Relaxed structures from a DFT study of these cases:
- the reaction MoCl5 → MoCl4* + Cl* at a full inhibitor layer of aniline (bound by aniline + OH* → C6H6N* + H2O; 4.2 per nm²), less one molecule per cell, on amorphous HfO2 with 6.7 OH per nm²
- MoCl5 adsorbed on a full inhibitor layer of aniline (bound by aniline + OH* → C6H6N* + H2O; 4.2 per nm²), less one molecule per cell, on amorphous HfO2 with 6.7 OH per nm²
- the reaction O-H* + MoCl5 → O-MoCl4* + HCl at a full inhibitor layer of aniline (bound by aniline + OH* → C6H6N* + H2O; 4.2 per nm²) on amorphous HfO2 with 6.7 OH per nm²
- the reaction O-H* + MoCl5 → O-MoCl4* + HCl at a full inhibitor layer of aniline (bound by aniline + OH* → C6H6N* + H2O; 4.2 per nm²), less one molecule per cell, on amorphous HfO2 with 6.7 OH per nm²
- the reaction [C6H6N]* + MoCl5 → Cl* + [C6H6N]MoCl4 at a full inhibitor layer of aniline (bound by aniline + OH* → C6H6N* + H2O; 4.2 per nm²), less one molecule per cell, on amorphous HfO2 with 6.7 OH per nm²
- the reaction [C6H6N]* + MoCl5 → Cl* + [C6H6N]MoCl4 at a full inhibitor layer of aniline (bound by aniline + OH* → C6H6N* + H2O; 4.2 per nm²) on amorphous HfO2 with 6.7 OH per nm²
- MoCl5 adsorbed on a full inhibitor layer of aniline (bound by aniline + OH* → C6H6N* + H2O; 4.2 per nm²) on amorphous HfO2 with 6.7 OH per nm²
- the reaction MoCl5 → MoCl4* + Cl* at a full inhibitor layer of aniline (bound by aniline + OH* → C6H6N* + H2O; 4.2 per nm²) on amorphous HfO2 with 6.7 OH per nm²

They can include metastable forms and reference structures, such as a clean host or a free molecule. Learned potentials proposed many of the starting structures, and made any amorphous part.

A slab (C24ClH33Hf28N4O58), relaxed in r2SCAN+rVV10 with the first 49 atoms held:
148
Lattice="11.0452 0 0 -0.3012 10.8186 0 0 0 32.5" pbc="T T F"
H 3.936 6.808 6
O 4.147 7.473 6.655
H 0.503 1.544 7.021
H 2.618 3.776 7.005
O 1.034 0.885 7.479
O 1.971 3.436 7.627
H 6.892 8.544 7.691
O 1.544 9.102 7.869
O 9.528 8.735 8.066
Hf 3.057 7.979 8.209
H 4.377 10.627 8.22
O 2.018 6.307 8.3
O 4.565 9.685 8.312
O 6.901 8.257 8.61
Hf -0.088 9.996 8.559
O 10.165 4.413 8.75
Hf 2.333 1.742 8.914
O 4.261 1.958 8.916
Hf 1.026 4.792 8.981
H 6.879 6.044 8.958
O 9.872 0.572 9.287
O 6.962 5.309 9.578
O 7.571 2.533 9.751
Hf 8.725 8.243 9.782
O 1.72 0.124 9.932
Hf 5.617 9.168 10.042
O 1.548 3.061 10.13
Hf 8.717 4.309 10.109
O 3.958 7.954 10.117
Hf 5.618 2.347 10.356
O 9.403 6.454 10.389
O 10.53 9.066 10.431
O 5.564 0.263 10.567
Hf 8.797 1.012 10.78
O 7.66 9.826 10.836
O 0.983 5.385 10.872
O 5.046 4.194 10.951
O 6.887 7.56 10.973
O 9.74 2.813 11.216
Hf 6.206 5.764 11.69
O 1.466 8.172 11.661
Hf 0.733 10.249 11.7
Hf -0.152 6.857 11.828
Hf 0.517 3.438 11.92
O 7.726 4.499 11.956
O 4.279 2.079 12.061
O 6.846 1.814 12.203
Hf 3.387 7.977 12.179
O 5.192 9.052 12.168
O 9.968 0.19 12.259
O 1.006 1.496 12.352
O 4.174 6.125 12.352
Hf 5.158 0.295 12.649
O 10.276 5.035 12.581
O 2.789 10.184 12.559
Hf 4.046 3.951 12.813
O 9.393 8.114 12.794
Hf 7.37 8.686 12.763
O 2.073 4.043 13.16
O 6.742 6.887 13.478
O 6.701 10.458 13.516
Hf 7.475 3.155 13.569
O 5.802 4.335 13.619
O 0.434 9.919 13.723
O 0.369 6.872 13.898
Hf 10.771 1.07 13.982
O -0.053 3.15 14.19
O 8.847 1.753 14.301
O 3.002 8.099 14.261
O 4.454 0.037 14.565
Hf 10.231 5.145 14.56
Hf 10.138 8.616 14.746
O 3.864 2.814 14.801
O 8.283 4.701 14.821
Hf 2.222 10.085 14.776
O 6.492 1.901 14.949
O 7.918 8.742 14.895
H 5.686 4.972 15.014
O 1.572 1.229 15.085
Hf 1.873 3.34 15.097
Hf 7.896 0.153 15.182
O 3.223 5.238 15.226
Hf 7.479 6.659 15.396
Hf 1.883 6.817 15.36
O 9.613 10.539 15.369
O 9.495 6.822 15.587
O 0.76 5.022 15.78
O 0.942 8.635 15.834
Hf 4.855 1.498 15.916
O 5.8 5.402 15.935
H 7.563 3.484 16.6
O 6.513 0.148 16.724
N 3.113 10.688 16.862
Hf 4.133 4.891 17.005
O 2.569 3.477 17.147
H 3.879 10.048 17.085
H 0.874 0.612 17.259
N 6.969 7.364 17.304
N 2.825 6.767 17.368
H 3.548 7.49 17.408
H 9.464 8.294 17.447
H 6.295 10.409 17.518
N 5.164 2.916 17.667
C 7.591 3.311 17.665
H 9.685 3.736 17.805
H 6.179 6.91 17.751
H 2.232 2.934 17.874
H 0.626 5.394 18.007
C 2.842 0.323 18.067
C 1.509 0.748 18.125
C 7.428 8.367 18.13
C 8.754 8.824 18.071
C 6.416 2.992 18.346
H 4.486 2.62 18.372
C 8.787 3.463 18.355
C 1.983 6.987 18.494
C 0.845 6.201 18.696
H 10.245 10.123 18.848
C 9.202 9.839 18.899
C 6.58 8.972 19.087
H 4.657 0.118 19.213
C 3.622 0.453 19.23
Cl 4.849 5.622 19.219
H 3.142 8.625 19.249
H 5.569 8.588 19.2
C 1.003 1.342 19.278
H -0.032 1.666 19.288
C 2.251 8.022 19.388
C 6.479 2.802 19.73
C 8.838 3.297 19.734
C -0.019 6.482 19.748
C 8.352 10.443 19.819
H 10.127 5.889 19.866
C 7.041 9.989 19.915
H 5.567 2.583 20.276
H 9.767 3.442 20.274
C 3.102 1.022 20.385
C 1.793 1.493 20.413
C 7.674 2.958 20.414
C 1.39 8.294 20.44
H 9.008 0.421 20.46
C 0.243 7.53 20.622
H 6.37 10.428 20.646
H 1.614 9.117 21.11
H 3.729 1.107 21.266
H 1.393 1.955 21.307
H 10.6 7.756 21.426
H 7.691 2.831 21.49

A molecule (C6Cl4H6MoN, net moment 1 μB), relaxed in r2SCAN+rVV10:
18
C6Cl4H6MoN
N 1.274 0.531 -0.195
C 0.234 -0.303 0.127
C 0.504 -1.581 0.658
C -0.528 -2.435 0.99
C -1.851 -2.039 0.8
C -2.13 -0.78 0.277
C -1.107 0.086 -0.06
H 2.171 0.093 0
H 1.536 -1.881 0.804
H -0.306 -3.413 1.397
H -2.66 -2.71 1.06
H -3.158 -0.472 0.13
H -1.331 1.062 -0.466
Mo 1.416 2.371 -0.942
Cl 3.649 2.023 -0.759
Cl 1.792 4.509 -1.805
Cl 0.209 3.193 0.765
Cl 0.285 1.747 -2.78

A slab (C24Cl5H34Hf28MoN4O59, net moment 1 μB), relaxed in r2SCAN+rVV10 with the first 49 atoms held:
155
Lattice="11.0452 0 0 -0.3012 10.8186 0 0 0 30" pbc="T T F"
H 3.936 6.808 6
O 4.147 7.473 6.655
H 0.503 1.544 7.021
H 2.618 3.776 7.005
O 1.034 0.885 7.479
O 1.971 3.436 7.627
H 6.892 8.544 7.691
O 1.544 9.102 7.87
O 9.528 8.735 8.066
Hf 3.057 7.979 8.209
H 4.377 10.627 8.22
O 2.018 6.307 8.3
O 4.565 9.685 8.312
O 6.901 8.257 8.61
Hf -0.088 9.996 8.559
O 10.165 4.413 8.75
Hf 2.333 1.742 8.914
O 4.261 1.958 8.916
Hf 1.026 4.792 8.981
H 6.879 6.044 8.958
O 9.872 0.572 9.287
O 6.962 5.309 9.578
O 7.571 2.533 9.751
Hf 8.725 8.243 9.782
O 1.72 0.124 9.932
Hf 5.617 9.168 10.042
O 1.548 3.061 10.13
Hf 8.717 4.309 10.109
O 3.958 7.954 10.117
Hf 5.618 2.347 10.356
O 9.403 6.454 10.389
O 10.53 9.066 10.431
O 5.564 0.263 10.567
Hf 8.797 1.012 10.78
O 7.66 9.826 10.836
O 0.983 5.385 10.872
O 5.046 4.194 10.951
O 6.887 7.56 10.973
O 9.74 2.813 11.216
Hf 6.206 5.764 11.69
O 1.466 8.172 11.661
Hf 0.733 10.249 11.7
Hf -0.152 6.857 11.828
Hf 0.517 3.438 11.92
O 7.726 4.499 11.956
O 4.279 2.079 12.061
O 6.846 1.814 12.203
Hf 3.387 7.977 12.179
O 5.192 9.052 12.168
O 9.956 0.184 12.27
O 0.998 1.493 12.355
O 4.177 6.139 12.351
O 10.29 5.046 12.609
O 2.785 10.184 12.571
Hf 5.144 0.307 12.662
Hf 7.38 8.721 12.749
Hf 4.041 3.948 12.793
O 9.405 8.098 12.795
O 2.064 4.096 13.143
O 6.744 6.909 13.468
O 6.683 10.473 13.523
Hf 7.439 3.163 13.587
O 5.795 4.387 13.596
O 0.426 9.899 13.733
Hf 10.757 1.064 13.995
O 0.39 6.863 13.951
O -0.048 3.148 14.191
O 8.83 1.768 14.316
O 2.984 8.076 14.259
O 4.442 0.068 14.581
O 3.862 2.795 14.605
Hf 10.251 5.149 14.596
O 8.284 4.727 14.803
Hf 10.132 8.612 14.75
O 7.94 8.761 14.846
Hf 2.227 10.089 14.779
O 6.438 1.949 14.96
Hf 1.894 3.329 15.05
O 1.569 1.203 15.061
H 5.64 4.972 15.064
Hf 7.856 0.196 15.189
Hf 7.439 6.676 15.334
O 3.209 5.158 15.353
Hf 1.914 6.833 15.428
O 9.591 10.543 15.388
O 9.454 6.833 15.626
O 0.783 4.988 15.839
Hf 4.738 1.579 15.932
O 0.953 8.607 15.889
O 5.787 5.403 15.969
H 7.661 3.573 16.602
O 6.453 0.227 16.713
N 3.101 10.687 16.846
O 2.934 2.981 16.911
H 3.882 10.055 17.036
Hf 4.118 4.879 17.117
H 5.611 7.606 17.107
N 6.625 7.665 17.062
O 3.188 6.835 17.182
H 0.794 0.36 17.26
H 9.163 8.359 17.464
H 6.204 10.508 17.52
C 7.733 3.324 17.65
H 2.448 2.646 17.682
N 5.312 2.949 17.718
H 9.84 3.72 17.75
H 3.059 7.303 18.018
C 2.782 0.207 18.072
C 1.414 0.5 18.138
H 6.3 6.005 18.144
C 7.097 8.493 18.051
C 8.464 8.797 18.165
C 6.581 2.954 18.348
C 8.956 3.41 18.303
H 4.654 2.602 18.422
N 5.531 5.654 18.725
Cl 10.787 6.454 18.719
H 5.178 8.77 18.991
C 6.233 9.028 19.031
H 4.609 0.138 19.205
C 3.547 0.361 19.239
Cl 2.413 4.63 19.17
C 8.943 9.557 19.218
C 0.851 0.962 19.323
H 10.838 1.194 19.343
H 10.009 9.723 19.298
H 7.905 6.453 19.493
C 6.699 2.633 19.704
C 9.059 3.134 19.664
C 5.938 5.688 19.999
C 6.722 9.805 20.075
H 10.008 3.242 20.177
C 8.081 10.073 20.18
H 5.812 2.343 20.26
C 7.255 6.154 20.307
Cl 2.963 7.804 20.275
C 2.97 0.8 20.424
C 7.922 2.733 20.354
C 1.618 1.116 20.472
Mo 1.15 6.445 20.468
H 6.031 10.182 20.822
H 4.132 4.868 20.87
H 8.467 10.66 21.003
C 5.116 5.257 21.083
H 3.585 0.9 21.312
H 1.169 1.476 21.389
H 7.98 2.513 21.415
C 7.699 6.224 21.605
Cl -0.01 8.021 21.688
H 8.694 6.599 21.813
Cl 0.99 4.854 22.072
C 5.583 5.321 22.374
C 6.866 5.813 22.65
H 4.947 4.99 23.186
H 7.215 5.868 23.673

A slab (C24Cl5H34Hf28MoN4O59, net moment 3 μB), relaxed in r2SCAN+rVV10 with the first 49 atoms held:
155
Lattice="11.0452 0 0 -0.3012 10.8186 0 0 0 30" pbc="T T F"
H 3.936 6.808 6
O 4.147 7.473 6.655
H 0.503 1.544 7.021
H 2.618 3.776 7.005
O 1.034 0.885 7.479
O 1.971 3.436 7.627
H 6.892 8.544 7.691
O 1.544 9.102 7.87
O 9.528 8.735 8.066
Hf 3.057 7.979 8.209
H 4.377 10.627 8.22
O 2.018 6.307 8.3
O 4.565 9.685 8.312
O 6.901 8.257 8.61
Hf -0.088 9.996 8.559
O 10.165 4.413 8.75
Hf 2.333 1.742 8.914
O 4.261 1.958 8.916
Hf 1.026 4.792 8.981
H 6.879 6.044 8.958
O 9.872 0.572 9.287
O 6.962 5.309 9.578
O 7.571 2.533 9.751
Hf 8.725 8.243 9.782
O 1.72 0.124 9.932
Hf 5.617 9.168 10.042
O 1.548 3.061 10.13
Hf 8.717 4.309 10.109
O 3.958 7.954 10.117
Hf 5.618 2.347 10.356
O 9.403 6.454 10.389
O 10.53 9.066 10.431
O 5.564 0.263 10.567
Hf 8.797 1.012 10.78
O 7.66 9.826 10.836
O 0.983 5.385 10.872
O 5.046 4.194 10.951
O 6.887 7.56 10.973
O 9.74 2.813 11.216
Hf 6.206 5.764 11.69
O 1.466 8.172 11.661
Hf 0.733 10.249 11.7
Hf -0.152 6.857 11.828
Hf 0.517 3.438 11.92
O 7.726 4.499 11.956
O 4.279 2.079 12.061
O 6.846 1.814 12.203
Hf 3.387 7.977 12.179
O 5.192 9.052 12.168
O 9.952 0.191 12.274
O 0.988 1.501 12.351
O 4.171 6.139 12.355
O 10.29 5.051 12.614
O 2.791 10.187 12.564
Hf 5.151 0.308 12.653
Hf 4.024 3.94 12.786
O 9.417 8.109 12.794
Hf 7.376 8.709 12.761
O 2.055 4.066 13.168
O 6.761 6.899 13.493
O 6.688 10.478 13.507
Hf 7.441 3.163 13.591
O 5.786 4.384 13.574
O 0.423 9.926 13.712
Hf 10.759 1.078 13.993
O 0.459 6.811 13.96
O -0.031 3.179 14.223
O 8.84 1.777 14.287
O 3.011 8.09 14.269
O 4.461 0.11 14.568
O 3.883 2.829 14.618
Hf 10.238 5.144 14.602
O 8.288 4.756 14.716
Hf 10.13 8.655 14.732
Hf 2.244 10.128 14.751
O 7.924 8.776 14.865
O 1.611 1.192 15.011
O 6.475 1.975 15.011
H 5.682 4.928 14.951
Hf 1.896 3.286 15.095
Hf 7.856 0.203 15.17
O 3.062 5.15 15.398
Hf 7.468 6.653 15.371
O 9.587 10.56 15.389
Hf 1.919 6.927 15.465
O 9.483 6.881 15.521
O 0.96 8.702 15.829
O 5.803 5.347 15.887
Hf 4.756 1.583 15.965
O 0.661 5.073 16.092
O 6.455 0.16 16.687
N 3.159 10.638 16.819
O 3.002 2.861 16.852
H 3.973 10.026 16.907
Hf 4.193 4.882 17.052
O 3.352 6.898 17.111
H 5.523 7.636 17.056
N 6.541 7.639 17.084
Cl -0.052 2.611 17.35
H 7.883 2.294 17.512
H 6.23 10.494 17.523
H 0.544 10.594 17.454
H 2.498 2.564 17.626
Cl 8.781 5.129 17.713
N 5.241 2.852 17.837
H 9.078 7.87 17.791
H 3.182 7.351 17.942
Mo 0.08 4.863 18.144
C 7.002 8.341 18.145
C 2.58 10.807 18.106
Cl 0.489 7.147 18.326
C 1.197 10.798 18.294
H 4.385 2.69 18.366
C 8.384 8.394 18.433
C 7.555 2.334 18.544
H 6.367 5.282 18.48
N 5.437 5.648 18.688
C 6.235 2.674 18.833
H 5.056 8.98 18.834
Cl 2.418 4.566 19.015
C 6.124 9.021 19.027
H 4.772 0.306 19.089
C 3.697 0.252 19.219
H 9.468 1.818 19.328
C 0.96 0.24 19.551
C 8.45 2.085 19.574
C 8.843 9.031 19.568
H 10.929 0.258 19.665
H 9.902 9 19.788
C 5.47 6.224 19.905
H 3.387 6.848 19.947
C 6.603 9.698 20.134
C 5.857 2.793 20.18
H 7.547 5.728 20.239
Cl 10.558 4.463 20.321
H 4.838 3.087 20.413
C 7.963 9.69 20.427
C 3.154 0.482 20.474
C 4.331 6.857 20.476
C 1.774 0.483 20.647
C 6.675 6.22 20.659
H 5.911 10.22 20.785
C 8.067 2.197 20.904
C 6.762 2.561 21.205
H 3.815 0.688 21.309
H 8.331 10.195 21.31
H 1.341 0.688 21.619
H 8.788 2.02 21.694
C 4.411 7.454 21.717
C 6.737 6.824 21.893
H 3.532 7.934 22.131
H 6.445 2.678 22.235
H 7.669 6.815 22.444
C 5.609 7.451 22.433
H 5.664 7.928 23.404

A slab (C24H34Hf28N4O59), relaxed in r2SCAN+rVV10 with the first 49 atoms held:
149
Lattice="11.0452 0 0 -0.3012 10.8186 0 0 0 30" pbc="T T F"
H 3.936 6.808 6
O 4.147 7.473 6.655
H 0.503 1.544 7.021
H 2.618 3.776 7.005
O 1.034 0.885 7.479
O 1.971 3.436 7.627
H 6.892 8.544 7.691
O 1.544 9.102 7.87
O 9.528 8.735 8.066
Hf 3.057 7.979 8.209
H 4.377 10.627 8.22
O 2.018 6.307 8.3
O 4.565 9.685 8.312
O 6.901 8.257 8.61
Hf -0.088 9.996 8.559
O 10.165 4.413 8.75
Hf 2.333 1.742 8.914
O 4.261 1.958 8.916
Hf 1.026 4.792 8.981
H 6.879 6.044 8.958
O 9.872 0.572 9.287
O 6.962 5.309 9.578
O 7.571 2.533 9.751
Hf 8.725 8.243 9.782
O 1.72 0.124 9.932
Hf 5.617 9.168 10.042
O 1.548 3.061 10.13
Hf 8.717 4.309 10.109
O 3.958 7.954 10.117
Hf 5.618 2.347 10.356
O 9.403 6.454 10.389
O 10.53 9.066 10.431
O 5.564 0.263 10.567
Hf 8.797 1.012 10.78
O 7.66 9.826 10.836
O 0.983 5.385 10.872
O 5.046 4.194 10.951
O 6.887 7.56 10.973
O 9.74 2.813 11.216
Hf 6.206 5.764 11.69
O 1.466 8.172 11.661
Hf 0.733 10.249 11.7
Hf -0.152 6.857 11.828
Hf 0.517 3.438 11.92
O 7.726 4.499 11.956
O 4.279 2.079 12.061
O 6.846 1.814 12.203
Hf 3.387 7.977 12.179
O 5.192 9.052 12.168
O 9.966 0.187 12.262
O 1.001 1.493 12.352
O 4.178 6.126 12.353
Hf 5.155 0.296 12.647
O 10.283 5.037 12.591
O 2.79 10.193 12.554
Hf 4.044 3.952 12.818
O 9.398 8.109 12.802
Hf 7.373 8.69 12.761
O 2.07 4.027 13.144
O 6.75 6.886 13.478
O 6.701 10.459 13.512
Hf 7.481 3.155 13.568
O 5.809 4.337 13.614
O 0.438 9.911 13.729
O 0.386 6.869 13.906
Hf 10.778 1.071 13.987
O -0.049 3.156 14.208
O 2.989 8.111 14.241
O 8.853 1.756 14.299
O 4.462 0.041 14.565
Hf 10.245 5.149 14.576
O 3.873 2.81 14.788
O 8.294 4.706 14.82
Hf 10.142 8.617 14.752
Hf 2.232 10.091 14.773
O 7.92 8.745 14.895
O 6.497 1.909 14.956
H 5.718 4.952 14.984
O 1.58 1.225 15.077
Hf 1.876 3.356 15.099
Hf 7.896 0.16 15.175
O 3.185 5.208 15.174
Hf 7.481 6.659 15.388
Hf 1.899 6.827 15.365
O 9.614 10.539 15.375
O 9.496 6.829 15.601
O 0.755 5.036 15.829
Hf 4.85 1.505 15.92
O 5.828 5.392 15.907
O 0.948 8.622 15.863
H 7.619 3.48 16.624
O 6.526 0.164 16.725
N 3.121 10.678 16.852
Hf 4.152 4.906 16.964
H 3.867 10.006 17.048
O 2.62 3.42 17.115
O 3.05 6.756 17.126
H 0.913 0.704 17.25
N 6.934 7.351 17.314
H 9.45 8.217 17.5
H 6.292 10.411 17.51
N 5.207 2.926 17.659
C 7.625 3.351 17.696
H 6.03 7.035 17.651
H 2.216 3.005 17.888
H 9.708 3.812 17.872
H 2.948 7.223 17.966
C 2.842 0.25 18.077
C 1.531 0.743 18.138
C 7.4 8.349 18.138
C 8.744 8.763 18.114
H 4.51 2.655 18.354
C 6.435 3.039 18.36
C 8.801 3.544 18.408
C 9.195 9.785 18.934
H 10.242 10.057 18.892
N 4.476 5.412 18.98
H 5.513 8.671 19.129
C 6.544 9.007 19.05
H 4.306 10.669 19.243
C 3.596 0.246 19.262
C 1.031 1.282 19.32
H 0.014 1.661 19.334
H 5.365 5.024 19.295
H 1.92 6.115 19.338
C 6.468 2.899 19.754
C 8.823 3.425 19.795
C 8.337 10.438 19.813
C 7.01 10.025 19.875
C 3.983 6.268 19.956
C 2.617 6.608 20.008
H 5.551 2.654 20.283
H 9.738 3.598 20.349
H 8.995 0.423 20.444
C 3.082 0.764 20.443
C 1.803 1.309 20.478
C 7.649 3.094 20.46
H 6.325 10.502 20.569
H 5.882 6.567 20.92
C 4.828 6.825 20.932
C 2.142 7.519 20.945
H 1.087 7.771 20.949
H 3.691 0.744 21.34
H 1.406 1.728 21.395
H 7.645 2.993 21.54
C 4.34 7.714 21.876
C 2.998 8.085 21.88
H 5.02 8.131 22.611
H 2.623 8.792 22.61

A slab (C24Cl5H34Hf28MoN4O59, net moment 1 μB), relaxed in r2SCAN+rVV10 with the first 49 atoms held:
155
Lattice="11.0452 0 0 -0.3012 10.8186 0 0 0 30" pbc="T T F"
H 3.936 6.808 6
O 4.147 7.473 6.655
H 0.503 1.544 7.021
H 2.618 3.776 7.005
O 1.034 0.885 7.479
O 1.971 3.436 7.627
H 6.892 8.544 7.691
O 1.544 9.102 7.87
O 9.528 8.735 8.066
Hf 3.057 7.979 8.209
H 4.377 10.627 8.22
O 2.018 6.307 8.3
O 4.565 9.685 8.312
O 6.901 8.257 8.61
Hf -0.088 9.996 8.559
O 10.165 4.413 8.75
Hf 2.333 1.742 8.914
O 4.261 1.958 8.916
Hf 1.026 4.792 8.981
H 6.879 6.044 8.958
O 9.872 0.572 9.287
O 6.962 5.309 9.578
O 7.571 2.533 9.751
Hf 8.725 8.243 9.782
O 1.72 0.124 9.932
Hf 5.617 9.168 10.042
O 1.548 3.061 10.13
Hf 8.717 4.309 10.109
O 3.958 7.954 10.117
Hf 5.618 2.347 10.356
O 9.403 6.454 10.389
O 10.53 9.066 10.431
O 5.564 0.263 10.567
Hf 8.797 1.012 10.78
O 7.66 9.826 10.836
O 0.983 5.385 10.872
O 5.046 4.194 10.951
O 6.887 7.56 10.973
O 9.74 2.813 11.216
Hf 6.206 5.764 11.69
O 1.466 8.172 11.661
Hf 0.733 10.249 11.7
Hf -0.152 6.857 11.828
Hf 0.517 3.438 11.92
O 7.726 4.499 11.956
O 4.279 2.079 12.061
O 6.846 1.814 12.203
Hf 3.387 7.977 12.179
O 5.192 9.052 12.168
O 9.936 0.186 12.264
O 0.991 1.49 12.339
O 4.151 6.138 12.362
O 2.782 10.199 12.538
O 10.268 5.075 12.649
Hf 5.155 0.305 12.652
Hf 4.03 3.941 12.752
O 9.437 8.082 12.815
Hf 7.38 8.714 12.763
O 2.082 4.068 13.148
O 5.788 4.404 13.547
O 6.722 6.926 13.459
O 6.673 10.474 13.541
Hf 7.416 3.157 13.595
O 0.402 9.9 13.7
Hf 10.724 1.065 13.966
O -0.006 3.179 14.133
O 0.468 6.756 14.113
O 8.829 1.79 14.306
O 3.015 8.178 14.276
O 4.41 0.209 14.536
Hf 10.192 5.099 14.63
O 3.91 2.956 14.662
Hf 2.231 10.165 14.728
O 8.271 4.729 14.765
Hf 10.12 8.631 14.774
O 7.932 8.762 14.85
O 1.55 1.167 15.026
O 6.46 1.991 15.007
H 5.633 4.956 14.95
Hf 1.929 3.203 15.059
Hf 7.844 0.211 15.205
O 9.574 10.566 15.347
Hf 7.414 6.693 15.367
O 9.446 6.811 15.564
Hf 1.952 7.092 15.572
O 2.491 5.105 15.721
O 5.7 5.417 15.856
O 0.919 8.806 15.879
Hf 4.753 1.606 16.008
O 6.418 0.218 16.707
N 3.169 10.635 16.802
O 2.953 2.752 16.859
Cl 10.898 3.77 16.856
H 3.975 10.014 16.9
O 3.51 7.007 16.991
Hf 4.137 4.93 17.129
N 6.795 7.609 17.129
H 7.838 2.791 17.211
H 9.353 8.404 17.2
O 0.706 6.489 17.33
H 0.947 0.5 17.383
H 6.223 10.519 17.528
H 2.447 2.403 17.613
H 6.023 7.136 17.598
H 3.9 7.659 17.58
N 5.205 2.933 17.782
C 8.706 8.917 17.899
C 7.358 8.537 17.983
C 2.937 0.081 18.086
C 1.612 0.51 18.24
C 7.602 2.718 18.269
H 4.392 2.717 18.36
C 6.28 2.821 18.692
N 5.222 5.664 18.749
Cl 8.942 5.895 18.671
H 6.107 5.159 18.771
Mo 0.161 5.738 18.802
H 10.352 9.919 18.787
H 9.624 2.447 18.874
C 9.29 9.733 18.852
Cl 2.444 4.734 19.038
C 6.609 9.107 19.032
H 4.493 10.569 19.123
C 3.761 0.061 19.219
C 8.602 2.54 19.211
H 5.576 8.801 19.159
C 1.159 0.949 19.48
H 3.196 7.292 19.506
H 0.138 1.297 19.577
C 5.112 6.379 19.934
C 8.549 10.234 19.912
C 7.196 9.93 19.984
C 5.991 2.797 20.061
C 4.02 7.221 20.203
Cl 0.477 7.496 20.195
H 4.962 2.926 20.383
C 3.289 0.476 20.457
Cl -0.068 4.176 20.533
C 1.988 0.941 20.594
C 8.313 2.497 20.569
H 9.322 0.017 20.675
H 6.978 5.648 20.719
H 6.59 10.313 20.798
C 6.13 6.299 20.901
C 7.001 2.636 20.994
H 3.958 0.451 21.31
H 9.107 2.367 21.291
C 3.964 7.956 21.38
H 1.624 1.299 21.549
H 3.099 8.585 21.558
H 6.761 2.63 22.051
C 6.071 7.046 22.064
C 4.988 7.885 22.316
H 6.88 6.972 22.781
H 4.938 8.461 23.232
